Relaxed structures: Fm-3m YSe(100) on Fm-3m TiN(100)

1 cell of YSe(100) on 2 of TiN(100), with [01-1] along [001]; the film is strained by +4.2% and +4.2% in the plane and −1.1% along its normal. The learned potential PET-MAD placed the film on the substrate, for up to three pairs of terminations. DFT then relaxed up to 6 Å on each side of the interface, with the rest of the substrate held and the rest of the film rigid, and the same atoms of each slab alone.

The interface (12 N, 5 Se, 12 Ti and 5 Y atoms), relaxed in r2SCAN+rVV10:
34
Lattice="2.9929 2.9929 0 -2.9929 2.9929 0 0 0 38.4" pbc="T T F"
N -2.991 2.993 6.676
N 0.001 2.993 6.676
Ti -1.496 4.487 6.858
Ti 1.497 4.487 6.858
N -1.497 4.488 8.839
N 1.496 4.488 8.839
Ti -0.002 2.991 8.859
Ti 2.991 2.991 8.859
Ti 1.494 1.496 10.939
Ti 1.494 4.489 10.939
N 0 2.992 10.969
N 0 5.984 10.969
N 1.495 4.489 13.025
N 1.495 1.496 13.052
Ti -0.002 2.992 13.095
Ti 2.991 2.992 13.095
Ti 1.495 4.489 15.141
Ti 1.494 1.496 15.162
N -0.002 2.992 15.201
N 2.991 2.992 15.201
Ti -0.002 2.992 17.189
Ti 2.991 2.992 17.189
N 1.495 4.489 17.224
N 1.495 1.496 17.539
Y 1.493 1.494 19.953
Se 1.493 4.487 20.246
Se 1.492 1.494 22.954
Y 1.492 4.486 23.033
Y 1.492 1.493 25.854
Se 1.492 4.486 25.854
Se -1.498 4.487 28.633
Y 1.495 4.487 28.739
Y 1.488 1.493 31.33
Se 1.489 4.486 31.676

The strained slab of Fm-3m YSe(100) alone (5 Se and 5 Y atoms), relaxed in r2SCAN+rVV10:
10
Lattice="2.9929 2.9929 0 -2.9929 2.9929 0 0 0 25.6" pbc="T T F"
Se 1.479 4.484 6.948
Y 1.479 1.491 7.309
Y 1.484 4.485 9.893
Se 1.484 1.492 10.014
Y 1.485 1.494 12.804
Se 1.485 4.487 12.804
Se 1.488 1.495 15.583
Y 1.488 4.487 15.689
Y 1.481 1.493 18.28
Se 1.482 4.487 18.626
